Relaxed surfaces of Sr4Ir6O19 (I23)

Miller indices refer to the conventional cell with roughly a = 9.4 Å. A slab's termination, or an adsorbate's site, needn't be the most stable one. Unless it was free, the lattice is the bulk crystal's, which may come from another functional.

A (100) slab (12 Ir, 38 O and 8 Sr atoms), relaxed in RPBE:
58
Lattice="9.4526 0 0 0 9.4526 0 0 0 25.6893" pbc="T T F"
O 0.055 3.189 7.804
O 9.398 6.264 7.804
Ir 0 4.726 8.753
O 1.93 4.705 8.928
O 7.522 4.747 8.928
O 4.726 4.726 9.15
Sr 1.343 1.621 9.389
Sr 8.11 7.831 9.389
O 3.433 0.032 10.38
O 6.267 2.719 10.431
O 0.003 3.457 10.426
Ir 6.251 4.686 10.367
Ir 3.202 4.767 10.367
O 9.45 5.996 10.426
O 3.185 6.734 10.431
O 6.019 9.421 10.38
O 3.232 2.769 10.452
O 6.22 6.683 10.452
O 0 0 10.558
Ir 4.752 1.529 10.614
Ir 4.7 7.923 10.614
O 4.726 4.726 11.677
Ir 0 4.726 11.926
O 7.482 4.693 11.917
O 1.97 4.759 11.917
Sr 7.969 1.368 11.968
Sr 1.484 8.084 11.968
O 4.754 1.543 12.527
O 4.699 7.91 12.527
O 0.027 3.184 13.162
O 9.425 6.269 13.162
Sr 3.242 3.358 13.721
Sr 6.21 6.095 13.721
O 2.756 0.033 13.773
Ir 4.726 0 13.763
O 6.696 9.42 13.773
O 0 0 14.012
Ir 0.026 3.197 15.075
O 4.726 4.726 15.131
Ir 9.426 6.255 15.075
O 7.958 1.957 15.238
O 1.494 7.496 15.238
Ir 1.525 0.04 15.322
O 4.729 1.27 15.263
O 1.541 2.007 15.258
O 8.16 4.694 15.309
O 1.293 4.758 15.309
O 7.912 7.445 15.258
O 4.724 8.183 15.263
Ir 7.928 9.412 15.322
Sr 6.069 3.105 16.3
Sr 3.384 6.348 16.3
O 0 0 16.539
O 6.656 0.021 16.761
O 2.796 9.432 16.761
Ir 4.726 0 16.936
O 4.781 1.537 17.885
O 4.672 7.915 17.885

A (100) slab with H added as an adsorbate (1 H, 12 Ir, 38 O and 8 Sr atoms), relaxed in RPBE with the first 29 atoms held:
59
Lattice="9.4526 0 0 0 9.4526 0 0 0 25.6893" pbc="T T F"
O 0.055 3.189 6.554
O 9.398 6.264 6.554
Ir 0 4.726 7.503
O 1.93 4.705 7.678
O 7.522 4.747 7.678
O 4.726 4.726 7.9
Sr 1.343 1.621 8.139
Sr 8.11 7.831 8.139
O 3.433 0.032 9.13
Ir 6.251 4.686 9.117
Ir 3.202 4.767 9.117
O 6.019 9.421 9.13
O 6.267 2.719 9.181
O 3.232 2.769 9.202
O 0.003 3.457 9.176
O 9.45 5.996 9.176
O 3.185 6.734 9.181
O 6.22 6.683 9.202
O 0 0 9.308
Ir 4.752 1.529 9.364
Ir 4.7 7.923 9.364
O 4.726 4.726 10.427
Sr 7.969 1.368 10.718
Ir 0 4.726 10.676
O 7.482 4.693 10.667
O 1.97 4.759 10.667
Sr 1.484 8.084 10.718
O 4.754 1.543 11.277
O 4.699 7.91 11.277
O 0.041 3.183 11.897
O 9.438 6.263 11.929
O 2.754 0.008 12.492
Sr 3.272 3.328 12.494
Sr 6.205 6.076 12.544
Ir 4.719 9.45 12.499
O 6.682 9.417 12.487
O 0.002 0.005 12.727
Ir 0.005 3.246 13.807
Ir 9.418 6.298 13.847
O 7.939 1.997 13.912
O 4.72 4.687 13.934
Ir 7.927 0.014 14.04
Ir 1.506 0.086 14.048
O 4.686 1.307 14.003
O 1.51 2.03 13.958
O 8.138 4.733 14.04
O 7.921 7.503 14.03
O 4.724 8.095 13.986
O 1.276 4.785 14.094
O 1.464 7.542 14.056
Sr 6.031 3.012 15.108
Sr 3.372 6.315 15.076
O 9.435 0.125 15.279
O 2.81 0.08 15.47
O 6.601 0.155 15.459
Ir 4.716 9.343 15.583
O 4.638 7.878 16.687
O 4.785 1.477 16.885
H 3.872 1.591 17.202

A (100) slab with H added as an adsorbate (1 H, 12 Ir, 38 O and 8 Sr atoms), relaxed in RPBE with the first 29 atoms held:
59
Lattice="9.4526 0 0 0 9.4526 0 0 0 25.6893" pbc="T T F"
O 0.055 3.189 6.554
O 9.398 6.264 6.554
Ir 0 4.726 7.503
O 1.93 4.705 7.678
O 7.522 4.747 7.678
O 4.726 4.726 7.9
Sr 1.343 1.621 8.139
Sr 8.11 7.831 8.139
O 3.433 0.032 9.13
Ir 6.251 4.686 9.117
Ir 3.202 4.767 9.117
O 6.019 9.421 9.13
O 6.267 2.719 9.181
O 3.232 2.769 9.202
O 0.003 3.457 9.176
O 9.45 5.996 9.176
O 3.185 6.734 9.181
O 6.22 6.683 9.202
O 0 0 9.308
Ir 4.752 1.529 9.364
Ir 4.7 7.923 9.364
O 4.726 4.726 10.427
Sr 7.969 1.368 10.718
Ir 0 4.726 10.676
O 7.482 4.693 10.667
O 1.97 4.759 10.667
Sr 1.484 8.084 10.718
O 4.754 1.543 11.277
O 4.699 7.91 11.277
O 0.019 3.186 11.907
O 9.439 6.262 11.922
O 2.753 0.025 12.478
Sr 3.284 3.33 12.538
O 6.689 9.418 12.475
Ir 4.721 9.451 12.502
Sr 6.186 6.085 12.561
O 0.002 0.008 12.717
Ir 0.007 3.224 13.815
Ir 9.432 6.276 13.834
Ir 1.508 0.065 14.034
O 4.709 1.347 13.989
O 1.515 2.02 13.983
O 7.94 1.978 13.962
O 4.726 4.703 13.97
O 1.486 7.515 14.032
O 7.926 7.472 14.01
O 4.724 8.083 13.99
Ir 7.936 9.438 14.027
O 8.154 4.72 14.056
O 1.278 4.765 14.087
Sr 6.017 3.022 15.137
Sr 3.4 6.344 15.149
O 9.442 0.061 15.275
O 2.852 0.027 15.403
O 6.575 0.026 15.398
Ir 4.718 9.356 15.567
O 4.593 7.928 16.773
O 4.834 1.453 16.92
H 4.993 1.075 17.801

A (100) slab with CO added as an adsorbate (1 C, 12 Ir, 39 O and 8 Sr atoms), relaxed in RPBE with the first 29 atoms held:
60
Lattice="9.4526 0 0 0 9.4526 0 0 0 25.6893" pbc="T T F"
O 0.055 3.189 6.554
O 9.398 6.264 6.554
Ir 0 4.726 7.503
O 1.93 4.705 7.678
O 7.522 4.747 7.678
O 4.726 4.726 7.9
Sr 1.343 1.621 8.139
Sr 8.11 7.831 8.139
O 3.433 0.032 9.13
Ir 6.251 4.686 9.117
Ir 3.202 4.767 9.117
O 6.019 9.421 9.13
O 6.267 2.719 9.181
O 3.232 2.769 9.202
O 0.003 3.457 9.176
O 9.45 5.996 9.176
O 3.185 6.734 9.181
O 6.22 6.683 9.202
O 0 0 9.308
Ir 4.752 1.529 9.364
Ir 4.7 7.923 9.364
O 4.726 4.726 10.427
Sr 7.969 1.368 10.718
Ir 0 4.726 10.676
O 7.482 4.693 10.667
O 1.97 4.759 10.667
Sr 1.484 8.084 10.718
O 4.754 1.543 11.277
O 4.699 7.91 11.277
O 0.006 3.187 11.916
O 9.425 6.265 11.918
O 2.76 0.038 12.501
Ir 4.73 0.001 12.492
Sr 3.263 3.345 12.505
Sr 6.212 6.124 12.5
O 6.701 9.408 12.498
O 0.007 9.447 12.738
Ir 0.038 3.199 13.823
Ir 9.436 6.251 13.828
O 4.741 4.729 13.944
O 4.741 1.328 14.004
O 1.554 2.013 14.017
O 7.96 1.956 13.976
O 7.916 7.438 14.022
O 1.508 7.49 13.99
O 4.725 8.124 13.998
Ir 1.521 0.04 14.057
O 8.168 4.688 14.075
O 1.315 4.761 14.061
Ir 7.944 9.408 14.055
Sr 6.101 3.097 15.049
Sr 3.38 6.352 15.059
O 0.005 0.001 15.289
O 6.604 0.004 15.431
O 2.862 9.446 15.432
Ir 4.733 9.444 15.572
O 4.8 1.071 17.295
O 4.665 8.312 17.254
C 4.727 9.407 18.089
O 4.718 9.383 19.295

A (100) slab with C added as an adsorbate (1 C, 12 Ir, 38 O and 8 Sr atoms), relaxed in RPBE with the first 37 atoms held:
59
Lattice="9.4526 0 0 0 9.4526 0 0 0 25.6893" pbc="T T F"
O 0.055 3.189 6.554
O 9.398 6.264 6.554
Ir 0 4.726 7.503
O 1.93 4.705 7.678
O 7.522 4.747 7.678
O 4.726 4.726 7.9
Sr 1.343 1.621 8.139
Sr 8.11 7.831 8.139
O 3.433 0.032 9.13
Ir 6.251 4.686 9.117
Ir 3.202 4.767 9.117
O 6.019 9.421 9.13
O 6.267 2.719 9.181
O 3.232 2.769 9.202
O 0.003 3.457 9.176
O 9.45 5.996 9.176
O 3.185 6.734 9.181
O 6.22 6.683 9.202
O 0 0 9.308
Ir 4.752 1.529 9.364
Ir 4.7 7.923 9.364
O 4.726 4.726 10.427
Sr 7.969 1.368 10.718
Ir 0 4.726 10.676
O 7.482 4.693 10.667
O 1.97 4.759 10.667
Sr 1.484 8.084 10.718
O 4.754 1.543 11.277
O 4.699 7.91 11.277
O 0.027 3.184 11.912
O 9.425 6.269 11.912
O 2.756 0.033 12.523
Ir 4.726 0 12.513
Sr 3.242 3.358 12.471
Sr 6.21 6.095 12.471
O 6.696 9.42 12.523
O 0 0 12.762
O 7.964 4.712 13.841
Ir 9.399 3.21 13.863
O 1.543 4.751 13.937
O 4.661 4.787 13.906
Ir 9.355 6.262 13.868
O 4.735 1.299 13.994
O 1.504 2.008 14.017
O 7.91 2.009 14.039
O 1.467 7.509 14.032
O 4.737 8.216 14.038
Ir 1.518 0.051 14.064
O 7.861 7.417 14.114
Ir 7.927 9.425 14.072
C 0.732 4.742 15.002
Sr 6.041 3.226 15.057
Sr 3.416 6.47 15.135
O -0.001 0.026 15.284
O 2.802 0.008 15.504
O 6.651 0.057 15.509
Ir 4.732 0.071 15.688
O 4.767 1.617 16.614
O 4.686 8.011 16.68

A (100) slab with C added as an adsorbate (1 C, 12 Ir, 38 O and 8 Sr atoms), relaxed in RPBE with the first 37 atoms held:
59
Lattice="9.4526 0 0 0 9.4526 0 0 0 25.6893" pbc="T T F"
O 0.055 3.189 6.554
O 9.398 6.264 6.554
Ir 0 4.726 7.503
O 1.93 4.705 7.678
O 7.522 4.747 7.678
O 4.726 4.726 7.9
Sr 1.343 1.621 8.139
Sr 8.11 7.831 8.139
O 3.433 0.032 9.13
Ir 6.251 4.686 9.117
Ir 3.202 4.767 9.117
O 6.019 9.421 9.13
O 6.267 2.719 9.181
O 3.232 2.769 9.202
O 0.003 3.457 9.176
O 9.45 5.996 9.176
O 3.185 6.734 9.181
O 6.22 6.683 9.202
O 0 0 9.308
Ir 4.752 1.529 9.364
Ir 4.7 7.923 9.364
O 4.726 4.726 10.427
Sr 7.969 1.368 10.718
Ir 0 4.726 10.676
O 7.482 4.693 10.667
O 1.97 4.759 10.667
Sr 1.484 8.084 10.718
O 4.754 1.543 11.277
O 4.699 7.91 11.277
O 0.027 3.184 11.912
O 9.425 6.269 11.912
O 2.756 0.033 12.523
Ir 4.726 0 12.513
Sr 3.242 3.358 12.471
Sr 6.21 6.095 12.471
O 6.696 9.42 12.523
O 0 0 12.762
Ir 0.022 3.231 13.817
O 4.736 4.724 13.808
Ir 0.044 6.299 13.831
O 4.914 7.934 13.933
Ir 1.529 0.103 14.034
O 1.525 2.037 13.972
O 7.957 1.984 13.995
O 8 7.461 14.022
O 4.528 1.493 14.055
O 8.188 4.749 14.074
O 1.332 4.759 14.058
O 1.549 7.555 14.051
Ir 7.975 9.429 14.093
Sr 3.293 6.134 15.033
Sr 6.167 3.286 15.063
O 0.056 0.063 15.306
C 3.891 1.343 15.265
O 3.025 0.399 15.467
Ir 5.768 8.291 15.624
O 6.792 0.32 15.74
O 4.214 2.176 16.157
O 5.018 7.065 16.661

A (100) slab with OH added as an adsorbate (1 H, 12 Ir, 39 O and 8 Sr atoms), relaxed in RPBE with the first 29 atoms held:
60
Lattice="9.4526 0 0 0 9.4526 0 0 0 25.6893" pbc="T T F"
O 0.055 3.189 6.554
O 9.398 6.264 6.554
Ir 0 4.726 7.503
O 1.93 4.705 7.678
O 7.522 4.747 7.678
O 4.726 4.726 7.9
Sr 1.343 1.621 8.139
Sr 8.11 7.831 8.139
O 3.433 0.032 9.13
Ir 6.251 4.686 9.117
Ir 3.202 4.767 9.117
O 6.019 9.421 9.13
O 6.267 2.719 9.181
O 3.232 2.769 9.202
O 0.003 3.457 9.176
O 9.45 5.996 9.176
O 3.185 6.734 9.181
O 6.22 6.683 9.202
O 0 0 9.308
Ir 4.752 1.529 9.364
Ir 4.7 7.923 9.364
O 4.726 4.726 10.427
Sr 7.969 1.368 10.718
Ir 0 4.726 10.676
O 7.482 4.693 10.667
O 1.97 4.759 10.667
Sr 1.484 8.084 10.718
O 4.754 1.543 11.277
O 4.699 7.91 11.277
O 9.414 3.183 11.908
O 9.347 6.224 11.942
Ir 4.754 0.004 12.503
O 2.8 0.12 12.471
Sr 3.302 3.421 12.499
O 6.726 9.423 12.519
Sr 6.256 6.138 12.552
O 0.014 0.088 12.733
O 1.589 7.532 13.614
Ir 0.065 3.209 13.803
O 1.4 4.719 13.87
O 4.768 4.749 13.937
Ir 0.085 6.251 13.894
Ir 1.572 0.042 14.005
O 4.784 1.265 14.012
O 1.551 2.007 13.999
O 8.01 7.461 13.98
O 4.751 8.179 13.989
O 8 1.957 14.06
Ir 7.971 9.415 14.059
O 8.265 4.691 14.167
Sr 6.099 3.138 15.116
Sr 3.215 6.353 15.09
O 0.068 9.348 15.251
O 2.828 9.38 15.448
O 6.701 9.437 15.502
Ir 4.767 9.422 15.663
O 0.576 6.338 15.861
H 0.308 7.225 16.17
O 4.805 1.494 16.627
O 4.691 7.893 16.613

A (100) slab (12 Ir, 38 O and 8 Sr atoms), relaxed in RPBE with the first 29 atoms held:
58
Lattice="9.4526 0 0 0 9.4526 0 0 0 25.6893" pbc="T T F"
O 0.055 3.189 6.554
O 9.398 6.264 6.554
Ir 0 4.726 7.503
O 1.93 4.705 7.678
O 7.522 4.747 7.678
O 4.726 4.726 7.9
Sr 1.343 1.621 8.139
Sr 8.11 7.831 8.139
O 3.433 0.032 9.13
Ir 6.251 4.686 9.117
Ir 3.202 4.767 9.117
O 6.019 9.421 9.13
O 6.267 2.719 9.181
O 3.232 2.769 9.202
O 0.003 3.457 9.176
O 9.45 5.996 9.176
O 3.185 6.734 9.181
O 6.22 6.683 9.202
O 0 0 9.308
Ir 4.752 1.529 9.364
Ir 4.7 7.923 9.364
O 4.726 4.726 10.427
Sr 7.969 1.368 10.718
Ir 0 4.726 10.676
O 7.482 4.693 10.667
O 1.97 4.759 10.667
Sr 1.484 8.084 10.718
O 4.754 1.543 11.277
O 4.699 7.91 11.277
O 0.02 3.186 11.915
O 9.43 6.27 11.914
O 2.76 0.037 12.525
Ir 4.73 0.001 12.515
Sr 3.251 3.364 12.469
Sr 6.218 6.103 12.475
O 6.702 9.419 12.523
O 0.006 0.007 12.767
Ir 0.032 3.208 13.827
Ir 9.433 6.267 13.827
O 4.733 4.731 13.88
O 4.737 1.272 14.015
O 1.547 2.019 14.013
O 7.962 1.967 13.99
O 1.499 7.506 13.999
O 7.92 7.454 14.015
O 4.727 8.185 14.017
Ir 1.532 0.052 14.075
O 8.167 4.704 14.064
O 1.302 4.768 14.055
Ir 7.931 9.422 14.074
Sr 6.073 3.11 15.052
Sr 3.389 6.348 15.052
O 0.005 0.016 15.288
O 6.661 0.028 15.514
O 2.804 9.448 15.513
Ir 4.732 0.005 15.69
O 4.79 1.543 16.638
O 4.675 7.921 16.639

A (100) slab with O2H added as an adsorbate (1 H, 12 Ir, 40 O and 8 Sr atoms), relaxed in RPBE with the first 29 atoms held:
61
Lattice="9.4526 0 0 0 9.4526 0 0 0 25.6893" pbc="T T F"
O 0.055 3.189 6.554
O 9.398 6.264 6.554
Ir 0 4.726 7.503
O 1.93 4.705 7.678
O 7.522 4.747 7.678
O 4.726 4.726 7.9
Sr 1.343 1.621 8.139
Sr 8.11 7.831 8.139
O 3.433 0.032 9.13
Ir 6.251 4.686 9.117
Ir 3.202 4.767 9.117
O 6.019 9.421 9.13
O 6.267 2.719 9.181
O 3.232 2.769 9.202
O 0.003 3.457 9.176
O 9.45 5.996 9.176
O 3.185 6.734 9.181
O 6.22 6.683 9.202
O 0 0 9.308
Ir 4.752 1.529 9.364
Ir 4.7 7.923 9.364
O 4.726 4.726 10.427
Sr 7.969 1.368 10.718
Ir 0 4.726 10.676
O 7.482 4.693 10.667
O 1.97 4.759 10.667
Sr 1.484 8.084 10.718
O 4.754 1.543 11.277
O 4.699 7.91 11.277
O 9.438 3.167 11.882
O 9.43 6.227 11.961
Ir 4.755 0.005 12.504
O 2.799 0.091 12.478
Sr 3.292 3.438 12.508
Sr 6.252 6.118 12.546
O 6.726 9.41 12.513
O 0.023 0.049 12.739
Ir 0.051 3.204 13.776
O 1.386 4.713 13.846
O 1.577 7.523 13.781
O 4.765 4.76 13.944
Ir 0.045 6.234 13.932
Ir 1.571 0.046 14.016
O 4.791 1.28 14
O 8.01 1.94 14.049
O 1.539 2.003 13.982
O 7.993 7.449 13.987
O 4.747 8.193 14.003
O 8.187 4.65 14.086
Ir 7.969 9.407 14.055
Sr 6.121 3.157 15.104
Sr 3.273 6.363 15.139
O 0.067 9.353 15.285
O 6.698 0.003 15.493
O 2.837 9.451 15.455
Ir 4.769 0.004 15.663
O 0.274 6.084 15.876
H 0.559 7.983 16.259
O 4.821 1.533 16.62
O 0.984 7.14 16.606
O 4.705 7.939 16.627

A (100) slab with H added as an adsorbate (1 H, 12 Ir, 38 O and 8 Sr atoms), relaxed in RPBE with the first 37 atoms held:
59
Lattice="9.4526 0 0 0 9.4526 0 0 0 25.6893" pbc="T T F"
O 0.055 3.189 6.554
O 9.398 6.264 6.554
Ir 0 4.726 7.503
O 1.93 4.705 7.678
O 7.522 4.747 7.678
O 4.726 4.726 7.9
Sr 1.343 1.621 8.139
Sr 8.11 7.831 8.139
O 3.433 0.032 9.13
Ir 6.251 4.686 9.117
Ir 3.202 4.767 9.117
O 6.019 9.421 9.13
O 6.267 2.719 9.181
O 3.232 2.769 9.202
O 0.003 3.457 9.176
O 9.45 5.996 9.176
O 3.185 6.734 9.181
O 6.22 6.683 9.202
O 0 0 9.308
Ir 4.752 1.529 9.364
Ir 4.7 7.923 9.364
O 4.726 4.726 10.427
Sr 7.969 1.368 10.718
Ir 0 4.726 10.676
O 7.482 4.693 10.667
O 1.97 4.759 10.667
Sr 1.484 8.084 10.718
O 4.754 1.543 11.277
O 4.699 7.91 11.277
O 0.027 3.184 11.912
O 9.425 6.269 11.912
O 2.756 0.033 12.523
Ir 4.726 0 12.513
Sr 3.242 3.358 12.471
Sr 6.21 6.095 12.471
O 6.696 9.42 12.523
O 0 0 12.762
Ir 0.011 3.244 13.821
Ir 9.426 6.299 13.835
O 4.726 4.702 13.897
O 4.705 1.299 14.024
O 1.512 2.033 13.989
O 7.951 1.993 13.956
O 8.151 4.736 14.044
O 7.925 7.497 14.036
O 4.726 8.108 14.001
Ir 7.934 0.007 14.073
Ir 1.512 0.085 14.075
O 1.29 4.788 14.068
O 1.474 7.54 14.055
Sr 6.031 3.04 15.089
Sr 3.387 6.314 15.062
O 9.444 0.101 15.31
O 2.817 0.086 15.495
O 6.613 0.137 15.489
Ir 4.724 9.347 15.605
O 4.64 7.873 16.694
O 4.796 1.49 16.892
H 3.882 1.607 17.207

A (100) slab with H added as an adsorbate (1 H, 12 Ir, 38 O and 8 Sr atoms), relaxed in RPBE with the first 37 atoms held:
59
Lattice="9.4526 0 0 0 9.4526 0 0 0 25.6893" pbc="T T F"
O 0.055 3.189 6.554
O 9.398 6.264 6.554
Ir 0 4.726 7.503
O 1.93 4.705 7.678
O 7.522 4.747 7.678
O 4.726 4.726 7.9
Sr 1.343 1.621 8.139
Sr 8.11 7.831 8.139
O 3.433 0.032 9.13
Ir 6.251 4.686 9.117
Ir 3.202 4.767 9.117
O 6.019 9.421 9.13
O 6.267 2.719 9.181
O 3.232 2.769 9.202
O 0.003 3.457 9.176
O 9.45 5.996 9.176
O 3.185 6.734 9.181
O 6.22 6.683 9.202
O 0 0 9.308
Ir 4.752 1.529 9.364
Ir 4.7 7.923 9.364
O 4.726 4.726 10.427
Sr 7.969 1.368 10.718
Ir 0 4.726 10.676
O 7.482 4.693 10.667
O 1.97 4.759 10.667
Sr 1.484 8.084 10.718
O 4.754 1.543 11.277
O 4.699 7.91 11.277
O 0.027 3.184 11.912
O 9.425 6.269 11.912
O 2.756 0.033 12.523
Ir 4.726 0 12.513
Sr 3.242 3.358 12.471
Sr 6.21 6.095 12.471
O 6.696 9.42 12.523
O 0 0 12.762
Ir 0.028 3.197 13.835
Ir 9.424 6.256 13.835
O 4.726 4.726 13.881
O 4.726 1.262 14.023
O 7.984 1.948 14.047
O 1.525 1.997 14.043
O 8.148 4.696 14.029
O 1.305 4.756 14.029
O 1.468 7.504 14.047
O 7.928 7.456 14.043
O 4.727 8.191 14.023
Ir 1.557 0.039 14.066
Ir 7.895 9.413 14.066
Sr 6.06 3.098 15.046
Sr 3.393 6.354 15.046
O 0 0 15.406
O 6.665 0.029 15.555
O 2.788 9.424 15.555
Ir 4.726 0 15.692
H 0 0 16.376
O 4.776 1.541 16.642
O 4.677 7.911 16.642

A (100) slab with OH added as an adsorbate (1 H, 12 Ir, 39 O and 8 Sr atoms), relaxed in RPBE with the first 37 atoms held:
60
Lattice="9.4526 0 0 0 9.4526 0 0 0 25.6893" pbc="T T F"
O 0.055 3.189 6.554
O 9.398 6.264 6.554
Ir 0 4.726 7.503
O 1.93 4.705 7.678
O 7.522 4.747 7.678
O 4.726 4.726 7.9
Sr 1.343 1.621 8.139
Sr 8.11 7.831 8.139
O 3.433 0.032 9.13
Ir 6.251 4.686 9.117
Ir 3.202 4.767 9.117
O 6.019 9.421 9.13
O 6.267 2.719 9.181
O 3.232 2.769 9.202
O 0.003 3.457 9.176
O 9.45 5.996 9.176
O 3.185 6.734 9.181
O 6.22 6.683 9.202
O 0 0 9.308
Ir 4.752 1.529 9.364
Ir 4.7 7.923 9.364
O 4.726 4.726 10.427
Sr 7.969 1.368 10.718
Ir 0 4.726 10.676
O 7.482 4.693 10.667
O 1.97 4.759 10.667
Sr 1.484 8.084 10.718
O 4.754 1.543 11.277
O 4.699 7.91 11.277
O 0.027 3.184 11.912
O 9.425 6.269 11.912
O 2.756 0.033 12.523
Ir 4.726 0 12.513
Sr 3.242 3.358 12.471
Sr 6.21 6.095 12.471
O 6.696 9.42 12.523
O 0 0 12.762
O 1.566 7.492 13.701
Ir 0.041 3.178 13.813
O 1.367 4.69 13.891
O 4.725 4.715 13.9
Ir 0.052 6.223 13.88
O 4.738 1.256 14.021
O 1.513 1.957 14.026
O 7.97 7.424 13.965
O 4.723 8.173 13.999
O 7.987 1.926 14.056
O 8.218 4.672 14.068
Ir 1.539 9.448 14.052
Ir 7.939 9.374 14.066
Sr 6.067 3.12 15.08
Sr 3.206 6.295 15.095
O 0.023 9.306 15.278
O 2.797 9.361 15.493
O 6.669 9.417 15.503
Ir 4.738 9.398 15.676
O 0.466 6.247 15.864
H 0.206 7.131 16.187
O 4.785 1.476 16.63
O 4.674 7.864 16.618

A (100) slab with O added as an adsorbate (12 Ir, 39 O and 8 Sr atoms), relaxed in RPBE with the first 29 atoms held:
59
Lattice="9.4526 0 0 0 9.4526 0 0 0 25.6893" pbc="T T F"
O 0.055 3.189 6.554
O 9.398 6.264 6.554
Ir 0 4.726 7.503
O 1.93 4.705 7.678
O 7.522 4.747 7.678
O 4.726 4.726 7.9
Sr 1.343 1.621 8.139
Sr 8.11 7.831 8.139
O 3.433 0.032 9.13
Ir 6.251 4.686 9.117
Ir 3.202 4.767 9.117
O 6.019 9.421 9.13
O 6.267 2.719 9.181
O 3.232 2.769 9.202
O 0.003 3.457 9.176
O 9.45 5.996 9.176
O 3.185 6.734 9.181
O 6.22 6.683 9.202
O 0 0 9.308
Ir 4.752 1.529 9.364
Ir 4.7 7.923 9.364
O 4.726 4.726 10.427
Sr 7.969 1.368 10.718
Ir 0 4.726 10.676
O 7.482 4.693 10.667
O 1.97 4.759 10.667
Sr 1.484 8.084 10.718
O 4.754 1.543 11.277
O 4.699 7.91 11.277
O 9.407 3.179 11.891
O 9.352 6.15 12.014
Ir 4.744 0.001 12.502
O 2.784 0.114 12.465
Sr 3.281 3.421 12.487
O 6.723 9.404 12.509
Sr 6.252 6.111 12.558
O 0.006 0.098 12.722
O 1.578 7.534 13.635
Ir 0.043 3.204 13.782
O 1.394 4.708 13.759
O 4.746 4.746 13.942
Ir 1.554 0.051 14.004
O 4.774 1.258 14.009
O 1.549 2.019 13.989
Ir 0.063 6.247 13.988
O 7.986 7.443 13.985
O 4.733 8.169 13.982
Ir 7.961 9.425 14.046
O 7.965 1.964 14.066
O 8.211 4.683 14.116
Sr 6.073 3.136 15.127
Sr 3.213 6.343 15.065
O 0.049 9.395 15.226
O 2.818 9.396 15.442
O 6.679 9.434 15.486
O 0.495 6.213 15.731
Ir 4.752 9.411 15.658
O 4.793 1.478 16.63
O 4.677 7.879 16.599
